Relaxed structures: amorphous Si50B22Na18Al10 oxide

A learned potential made each cell by melting and quenching, and DFT then relaxed it at 0 K.

A cell of the glass, with its volume free (Al4B9Na7O63Si20), relaxed in r2SCAN+rVV10:
103
Lattice="11.2808 0 0 0 11.2808 0 0 0 11.2808" pbc="T T T"
O 5.143 4.717 0.048
Si 3.586 4.39 0.089
O 1.254 9.154 0.089
Na 7.76 1.038 0.166
Si 2.854 9.112 0.36
O 9.838 9.612 0.397
O 3.263 2.898 0.623
B 6.546 7.179 0.828
Si 6.502 4.456 0.881
O 7.204 5.949 0.917
O 2.828 5.53 0.978
O 9.725 2.067 1.079
O 3.273 10.459 1.129
O 1.115 1.455 1.21
O 3.123 7.857 1.337
B 3.445 6.574 1.61
B 9.672 3.307 1.685
O 10.893 4.07 1.698
Si 2.413 2.193 1.817
Na 9.352 6.061 1.891
Si 9.367 9.882 1.94
O 6.196 7.773 2.025
O 7.832 10.386 2.047
Al 10.905 1.196 2.125
O 6.08 3.912 2.335
O 8.647 3.84 2.354
O 4.41 6.305 2.544
O 10.392 10.922 2.543
Si 3.767 10.922 2.594
O 3.318 1.195 2.707
O 9.445 8.416 2.654
O 5.368 10.822 2.655
O 1.971 3.441 2.805
O 7.234 1.441 2.905
B 5.406 7.19 2.971
Si 0.376 3.65 3.127
Si 6.87 11.192 3.126
Al 7.312 3.12 3.309
O 11.028 2.23 3.529
B 10.211 8.095 3.747
O 3.075 9.913 3.668
Na 3.91 4.224 3.943
O 10.227 6.748 3.975
O 0.123 4.759 4.224
O 5.61 7.423 4.275
O 10.922 9.041 4.389
B 11.177 6.025 4.685
O 7.021 10.731 4.689
O 4.955 2.596 5.025
O 7.767 3.581 4.951
O 3.319 6.358 5.119
Si 3.144 9.943 5.302
O 3.72 0.129 5.591
Si 4.618 7.218 5.574
O 0.593 6.511 5.696
O 8.288 1.413 5.798
B 8.387 2.786 5.841
Si 0.059 9.644 5.821
O 2.201 3.978 5.892
O 4.068 8.759 5.921
O 1.67 9.676 5.95
Si 7.205 0.264 6.095
Si 4.517 1.489 6.057
Al 2.075 5.705 6.13
O 10.781 11.139 6.079
O 1.055 1.601 6.385
B 11.168 0.997 6.717
Na 6.091 4.348 6.716
O 5.865 0.872 6.769
O 5.313 6.54 6.815
Si 2.065 2.758 6.914
O 9.092 3.295 6.921
O 10.545 8.703 6.863
O 3.513 2.095 7.223
O 7.768 10.575 7.262
O 10.409 1.477 7.78
O 2.167 5.97 7.883
B 9.536 2.506 7.958
Na 3.742 7.848 8.184
O 1.426 3.365 8.309
Si 10.022 8.308 8.303
O 5.867 8.869 8.433
Na 6.777 6.736 8.488
Si 7.265 9.711 8.52
O 10.238 6.72 8.598
O 8.453 8.568 8.606
O 7.224 4.63 8.724
Si 1.834 4.816 8.941
O 9.136 2.764 9.264
O 10.925 9.136 9.37
Si 8.169 4.031 9.802
O 3.125 4.561 9.85
O 0.581 5.119 9.943
Si 10.519 6.014 10.027
O 6.91 10.417 9.977
Al 5.582 9.161 10.175
O 3.828 9.043 10.343
O 9.319 5.043 10.469
Na 11.273 2.64 10.561
O 6.308 7.768 10.936
Si 11.027 8.795 10.944
O 7.406 3.476 11.176
O 10.709 7.187 11.161

A cell of the glass, with its volume free (Al4B9Na7O63Si20), relaxed in r2SCAN+rVV10:
103
Lattice="11.505 0 0 0 11.505 0 0 0 11.505" pbc="T T T"
O 5.087 4.781 0.041
O 2.832 9.035 0.02
O 7.988 3.801 0.231
O 3.557 0.084 0.388
O 3.679 2.675 0.539
O 11.342 5.309 0.518
Na 1.264 10.958 0.488
Si 6.704 8.516 0.65
Na 11.375 2.675 0.717
O 6.463 6.903 0.661
O 5.479 9.445 1.012
O 8.851 11.273 0.99
O 10.046 7.221 1.092
Si 3.529 1.323 1.406
B 10.978 6.256 1.445
O 7.944 8.748 1.633
Si 8.02 3.472 1.832
O 1.926 1.324 1.921
O 9.043 2.167 1.978
Si 9.262 8.112 2.241
Si 8.591 0.627 2.339
O 6.593 3.152 2.411
O 8.747 4.75 2.528
O 0.079 6.277 2.649
O 10.209 9.346 2.61
O 4.492 1.268 2.659
O 7.215 0.558 3.103
O 1.952 3.548 3.26
B 10.666 10.373 3.338
Al 5.978 1.831 3.385
Si 1.561 1.99 3.368
O 9.806 0.056 3.473
O 11.459 1.974 3.547
O 8.922 7.174 3.502
Si 8.853 5.595 3.888
O 0.352 10.369 3.906
Si 0.14 6.047 4.249
B 2.351 4.299 4.37
O 2.224 1.183 4.564
Si 10.397 1.357 4.627
O 10.274 5.203 4.619
O 1.499 5.347 4.711
O 7.634 5.38 4.9
O 5.822 2.295 5.046
O 9.223 2.289 5.036
O 11.466 7.472 4.981
O 3.43 3.98 5.052
Al 0.622 10.645 5.606
B 2.74 0.653 5.73
O 11.13 0.568 5.824
Al 4.421 2.829 5.906
B 7.076 5.814 6.067
O 6.131 6.806 6.056
Na 7.539 1.444 6.246
O 2.216 10.979 6.196
O 3.701 1.271 6.418
Na 9.754 3.92 6.502
Si 0.099 7.843 6.562
O 11.494 9.442 6.705
O 1.604 7.297 6.892
O 4.053 8.594 6.868
O 7.506 5.218 7.214
Si 5.255 7.481 7.23
O 4.504 3.539 7.501
O 10.504 7.081 7.458
Si 2.943 7.61 7.663
Na 4.01 10.856 7.705
O 8.83 0.544 7.835
O 4.105 6.439 7.816
O 2.126 3.953 7.861
O 11.375 4.872 7.947
Na 10.926 0.031 8.134
B 3.468 3.728 8.315
O 6.24 8.218 8.263
B 1.017 4.367 8.542
B 10.63 6.079 8.498
O 7.112 10.613 8.599
B 8.379 11.187 8.696
Si 7.82 5.158 8.81
O 9.27 5.801 9.026
O 7.861 3.569 9.131
O 2.528 8.163 9.117
Si 6.329 9.432 9.356
O 3.64 3.66 9.678
O 6.677 5.868 9.713
O 11.358 6.659 9.652
O 4.898 10.01 9.822
O 9.191 10.698 9.818
O 1.016 4.335 9.946
Na 9.415 8.007 10.106
Si 7.525 2.807 10.525
O 4.472 7.143 10.543
O 8.391 1.473 10.618
O 5.931 2.49 10.597
Si 2.952 7.715 10.631
O 7.2 8.827 10.603
Si 0.673 5.729 10.684
Si 4.591 3.372 10.933
Si 9.445 0.293 11.034
Si 5.676 6.144 10.974
O 10.983 0.669 11.149
O 1.973 6.546 11.177
Al 4.252 10.08 11.483

A cell of the glass, with its volume free (Al4B8Na8O62Si20), relaxed in r2SCAN+rVV10:
102
Lattice="11.2167 0 0 0 11.2167 0 0 0 11.2167" pbc="T T T"
O 3.276 5.391 0.028
Si 3.932 2.124 0.22
O 1.019 4.707 0.159
B 2.324 4.407 0.334
O 5.082 6.818 0.333
Na 11.194 2.52 0.376
O 0.765 9.859 0.523
B 4.495 5.631 0.618
O 5.596 9.351 0.649
O 2.785 3.169 0.685
O 0.592 7.486 0.745
B 8.26 2.008 0.857
O 9.388 9.739 0.925
O 9.438 6.073 1.044
Al 11.214 5.897 1.08
B 1.12 8.639 1.177
O 9.16 2.818 1.312
Si 5.785 7.904 1.325
O 5.089 4.713 1.446
O 4.809 1.592 1.471
O 7.356 7.548 1.456
O 7.468 1.074 1.644
Na 3.308 10.66 1.75
Si 8.387 6.505 2.184
O 1.94 8.79 2.262
Si 6.139 1.527 2.416
Al 9.387 10.277 2.588
O 0.267 5.273 2.651
O 4.978 7.797 2.723
O 0.638 2.631 2.812
Si 5.991 4.543 2.79
O 7.397 5.33 2.758
O 10.118 0.602 2.861
O 6.458 3.017 2.948
O 1.446 0.112 3.252
Na 8.834 3.362 3.419
O 7.894 9.83 3.351
Si 0.26 1.179 3.512
Si 0.909 4.111 3.497
O 9.071 7.138 3.484
O 10.611 9.224 3.534
O 2.529 4.335 3.608
Al 1.17 9.631 3.596
O 5.736 0.678 3.715
O 5.064 4.857 4.07
Si 4.953 8.179 4.295
Si 10.036 7.963 4.518
O 4.567 9.757 4.456
Si 3.694 4.26 4.717
O 6.477 8.039 4.84
Si 7.575 9.251 4.798
O 0.222 4.096 4.96
Si 5.428 11.01 5.025
O 0.041 1.494 5.095
O 3.918 7.275 5.09
O 1.736 9.3 5.148
O 3.848 2.76 5.263
O 11.122 7.185 5.282
O 8.922 8.738 5.543
O 9.102 2.963 5.624
O 6.86 10.478 5.664
Si 10.67 2.878 5.793
B 3.149 6.522 5.929
O 3.33 5.171 6.01
O 4.744 0.595 6.223
Na 7.868 1.488 6.639
Si 3.702 1.803 6.569
Si 1.715 8.649 6.567
O 2.171 7.044 6.704
Na 0.029 5.612 6.804
O 2.255 1.295 6.913
O 0.088 3.079 7.278
O 2.973 9.331 7.395
O 0.386 8.827 7.503
Al 0.878 1.656 7.913
O 4.275 2.616 7.881
Na 8.488 9.201 7.905
O 10.694 0.584 8.015
O 6.435 1.948 8.555
O 8.479 0.324 8.766
B 5.168 2.406 8.871
O 11.106 6.56 8.924
B 9.878 0.416 9.035
Si 0.295 8.074 8.963
Si 2.875 9.445 8.996
O 2.066 10.817 9.299
Na 2.016 5.902 9.354
O 1.866 8.258 9.538
Si 7.259 1.011 9.64
O 1.496 1.86 9.588
O 6.991 8.708 9.585
O 4.33 9.374 9.643
O 10.374 8.972 9.783
B 2.195 0.771 9.972
O 6.166 11.178 10.149
O 4.828 2.658 10.193
Si 5.846 9.574 10.227
O 10.303 0.28 10.364
Na 8.64 7.565 10.627
O 7.909 1.973 10.716
O 3.111 0.78 11.022
Si 10.516 10.022 11.046

A cell of the glass, with its volume free (Al4B9Na7O63Si20), relaxed in r2SCAN+rVV10:
103
Lattice="11.6766 0 0 0 11.6766 0 0 0 11.6766" pbc="T T T"
O 3.53 1.812 0.125
O 8.85 5.121 0.426
B 4.817 8.613 0.392
O 0.942 5.541 0.469
O 10.073 7.564 0.59
Si 2.36 9.783 0.574
O 1.541 2.961 0.705
Si 9.445 3.664 0.801
B 2.882 2.696 0.937
O 3.921 9.452 0.914
O 5.509 7.589 1.038
Si 0.744 4.21 1.368
O 10.871 3.885 1.526
O 8.568 2.882 1.878
O 1.44 9.968 1.899
O 3.489 3.356 1.986
Si 9.736 8.067 2.117
O 9.856 9.647 2.309
O 8.307 7.44 2.427
O 2.409 0.346 2.532
B 1.313 11.175 2.572
O 1.271 4.474 2.883
O 10.838 7.365 3.166
O 0.213 11.516 3.255
O 6.61 3.079 3.434
Si 8.204 3.346 3.394
Si 2.75 3.875 3.379
O 4.635 1.255 3.499
O 6.068 6.133 3.503
O 8.662 4.867 3.633
B 5.104 6.966 3.613
Al 10.513 10.55 3.608
Al 7.786 6.422 3.715
Si 3.079 1.016 3.836
O 4.213 7.81 3.792
Na 10.955 5.121 4.114
O 2.419 2.461 4.205
Si 5.854 1.935 4.267
O 3.404 4.897 4.357
Na 2.375 6.876 4.406
B 11.361 7.791 4.372
O 8.948 2.321 4.458
O 6.894 0.736 4.62
O 11.245 9.209 4.691
O 9.353 11.306 4.662
O 2.972 0.016 5.081
Si 8.451 0.886 5.082
O 0.276 7.001 5.245
O 8.009 7.267 5.224
O 5.333 2.715 5.607
B 0.202 9.477 6.034
O 1.587 9.672 5.975
O 7.181 4.693 6.082
Na 9.012 9.145 6.084
Na 3.165 3.614 6.203
Si 2.43 11 6.423
Al 7.439 6.358 6.566
O 8.375 0.929 6.715
Si 6.07 3.722 6.66
O 11.094 9.452 7.071
O 1.405 0.284 7.213
O 4.882 4.624 7.36
O 5.901 6.825 7.354
O 3.789 10.754 7.37
O 1.288 3.201 7.525
O 3.742 1.679 7.692
Na 0.347 7.353 7.653
O 6.686 2.766 7.798
B 4.993 5.943 7.774
O 8.702 6.481 7.754
Si 7.372 1.322 7.929
O 10.947 5.035 7.925
O 6.13 0.263 8.033
Al 2.01 1.689 8.05
Si 4.504 0.346 8.206
Si 0.155 3.773 8.51
Na 4.075 8.786 8.619
Si 9.531 5.5 8.665
O 4.017 6.299 8.73
Na 0.314 10.72 8.808
O 10.794 2.554 8.858
O 8.753 4.132 9.094
O 1.81 9.051 9.053
O 8.354 1.456 9.227
Si 9.339 2.694 9.59
O 1.832 1.381 9.737
O 4.198 0.168 9.801
O 1.169 6.917 9.815
O 0.86 4.323 9.855
B 4.181 5.828 10.021
O 9.96 6.285 10.026
B 1.605 8.244 10.067
Si 1.506 5.572 10.633
O 5.454 5.851 10.567
Si 2.947 0.748 10.702
O 5.227 8.515 10.695
O 3.131 5.409 10.759
O 7.695 7.202 11.045
O 9.58 2.726 11.177
Si 6.116 7.171 11.227
Si 9.154 6.554 11.407
O 1.794 8.516 11.421
O 2.253 11.157 11.425

A cell of the glass, with its volume free (Al4B9Na7O63Si20), relaxed in r2SCAN+rVV10:
103
Lattice="11.3096 0 0 0 11.3096 0 0 0 11.3096" pbc="T T T"
O 9.522 0.913 0.045
O 7.875 2.692 0.02
Si 1.044 7.246 0.018
O 5.984 7.649 0.065
O 9.396 8.89 0.17
O 3.455 9.179 0.282
Si 2.487 3.071 0.361
O 9.349 6.315 0.397
Na 5.563 5.254 0.581
B 8.628 1.741 0.686
O 2.65 1.544 0.857
O 0.537 6.014 0.982
O 1.072 8.555 0.994
Si 1.558 0.459 1.315
O 2.419 4.018 1.649
Si 2.484 9.13 1.558
Al 10.033 0.476 1.724
Si 10.364 6.198 1.67
Al 6.205 8.18 1.732
Si 9.297 8.826 1.85
O 8.659 1.587 2.047
O 0.316 1.059 2.11
O 7.831 8.365 2.21
O 5.458 9.669 2.249
O 2.277 10.61 2.237
O 10.291 7.632 2.421
O 9.784 10.236 2.406
O 9.865 5.024 2.641
O 5.617 6.759 2.601
O 2.914 8.134 2.755
O 4.267 4.939 3.128
Si 2.862 4.119 3.2
B 4.734 6.188 3.425
O 5.179 0.6 3.742
Si 5.445 10.332 3.692
Na 7.474 1.521 3.832
O 3.179 2.707 3.877
O 1.692 4.98 3.956
Si 9.255 4.849 4.136
O 8.092 3.751 4.185
Si 3.402 8.22 4.287
O 4.229 9.587 4.541
Al 4.581 1.992 4.642
O 4.179 6.832 4.554
O 6.822 9.986 4.559
Na 2.456 11.136 4.708
O 8.594 6.234 4.768
O 5.994 2.882 4.982
O 10.571 4.527 5.05
B 7.036 3.793 5.245
Si 0.695 5.261 5.186
B 7.285 6.29 5.223
O 2.171 8.434 5.311
O 6.519 5.182 5.397
O 0.373 6.853 5.412
O 6.745 7.501 5.579
B 1.048 7.943 5.91
Si 6.872 9.074 5.9
O 3.917 1.37 6.135
O 7.73 3.316 6.491
O 1.391 4.802 6.551
Na 9.703 7.536 6.902
O 0.566 8.591 7.002
O 8.138 9.265 6.965
O 5.805 9.693 6.991
O 1.601 2.243 7.226
Na 5.006 5.474 7.217
O 2.268 11.027 7.198
Si 2.883 1.206 7.349
Na 6.183 1.828 7.435
B 8.096 3.916 7.614
O 8.069 5.322 7.731
Si 1.521 3.77 7.767
Al 1.3 9.835 7.982
Si 7.051 10.088 8.055
O 7.483 0.259 8.246
O 2.916 4.173 8.471
O 5.479 3.659 8.631
O 3.636 1.653 8.744
O 8.53 3.16 8.696
O 0.233 3.959 8.748
O 6.166 6.786 8.915
Na 9.485 0.568 9.144
Si 7.615 6.096 9.084
O 0.161 10.662 9.074
Si 4.075 3.212 9.165
O 8.744 7.255 9.32
O 6.738 9.293 9.437
O 4.191 8.404 9.459
O 2.002 9.452 9.638
Si 5.717 8.106 9.857
B 0.067 3.68 10.085
B 1.022 10.404 10.104
Si 8.561 3.667 10.249
O 11.187 7.449 10.188
O 7.632 5.015 10.294
B 3.103 8.519 10.358
O 10.136 3.831 10.646
O 2.469 7.192 10.596
Si 9.63 7.529 10.653
O 1.124 3.226 10.815
O 3.814 3.428 10.787
O 1.019 11.039 11.278

A cell of the glass, with its volume free (Al4B9Na7O63Si20), relaxed in r2SCAN+rVV10:
103
Lattice="11.0557 0 0 0 11.0557 0 0 0 11.0557" pbc="T T T"
Si 10.387 8.481 0.003
Si 5.992 7.016 0.506
O 4.592 7.793 0.505
Al 2.955 7.394 0.734
O 5.837 5.462 0.89
O 7.755 10.212 0.949
O 1.244 0.768 1.219
Na 4.034 10.233 1.186
O 2.14 8.873 1.315
O 8.328 2.159 1.505
O 10.767 7.984 1.516
O 6.88 7.765 1.646
Na 10.451 5.546 1.856
O 2.513 6.249 1.985
O 5.87 3.443 2.143
B 5.801 4.781 2.105
Si 7.27 9.231 2.137
Si 0.908 8.737 2.37
Si 1.151 0.504 2.81
Al 7.249 2.618 2.777
O 6 9.996 2.816
O 0.302 10.155 2.918
O 8.523 8.979 3.162
O 2.673 0.14 3.265
O 5.751 5.5 3.29
O 0.238 1.693 3.438
Na 9.253 0.301 3.455
O 7.03 1.011 3.498
Si 2.644 6.779 3.531
B 6.049 0.105 3.587
O 8.899 6.256 3.733
O 4.126 7.488 3.652
O 1.37 7.861 3.655
O 8.006 3.656 3.944
O 10.535 4.304 3.943
Si 8.345 7.712 4.216
Si 5.442 6.739 4.266
O 5.016 0.277 4.447
O 6.751 7.698 4.424
Si 0.299 2.964 4.503
Si 9.014 4.755 4.468
Si 3.47 10.963 4.689
O 1.821 3.254 4.77
O 2.426 5.831 4.781
O 3.206 9.491 5.35
O 9.215 8.107 5.534
O 9.418 10.577 5.564
O 3.005 1.019 5.713
O 0.698 0.306 5.844
O 10.44 2.647 5.788
Al 2.536 4.424 5.819
O 5.202 6.308 5.776
B 9.689 9.299 6.006
O 8.816 5.07 6.058
Na 0.804 7 6.175
B 10.586 10.963 6.5
B 1.91 0.635 6.579
O 4.077 4.137 6.599
B 2.718 9.349 6.652
Na 4.836 1.958 6.78
O 10.632 9.438 6.984
Si 5.064 5.346 7.068
O 1.49 4.826 7.164
Si 10.021 2.386 7.319
O 2.592 8.115 7.256
O 2.314 10.459 7.328
O 8.448 2.858 7.411
Si 8.1 4.481 7.438
O 6.495 4.624 7.363
O 1.783 1.729 7.497
Na 7.787 0.386 7.646
O 10.087 0.777 7.565
O 5.64 0.127 7.872
O 4.547 6.282 8.272
O 10.784 3.31 8.397
Si 1.083 4.19 8.58
Al 3.641 7.706 8.643
O 8.719 5.266 8.705
Na 0.902 9.628 8.752
Si 2.251 1.654 9.027
Si 4.727 10.798 9.095
O 4.072 9.311 9.164
O 3.683 1.011 9.359
O 2.106 3.231 9.447
O 0.79 5.507 9.496
O 7.544 9.498 9.481
O 1.208 0.617 9.737
B 1.177 6.728 9.817
B 8.906 4.774 10.047
O 2.524 7.067 10.05
O 0.32 7.794 9.969
B 7.748 8.243 10.045
O 7.903 0.984 10.139
O 6.749 7.321 10.149
O 8.33 3.48 10.172
Si 7.169 10.686 10.555
O 5.561 10.838 10.589
O 8.921 8.041 10.681
O 10.238 1.719 10.942
Si 0.25 0.549 11.011
Si 8.67 2.172 11.006
O 9.514 5.378 11.019
O 10.651 10.094 10.956
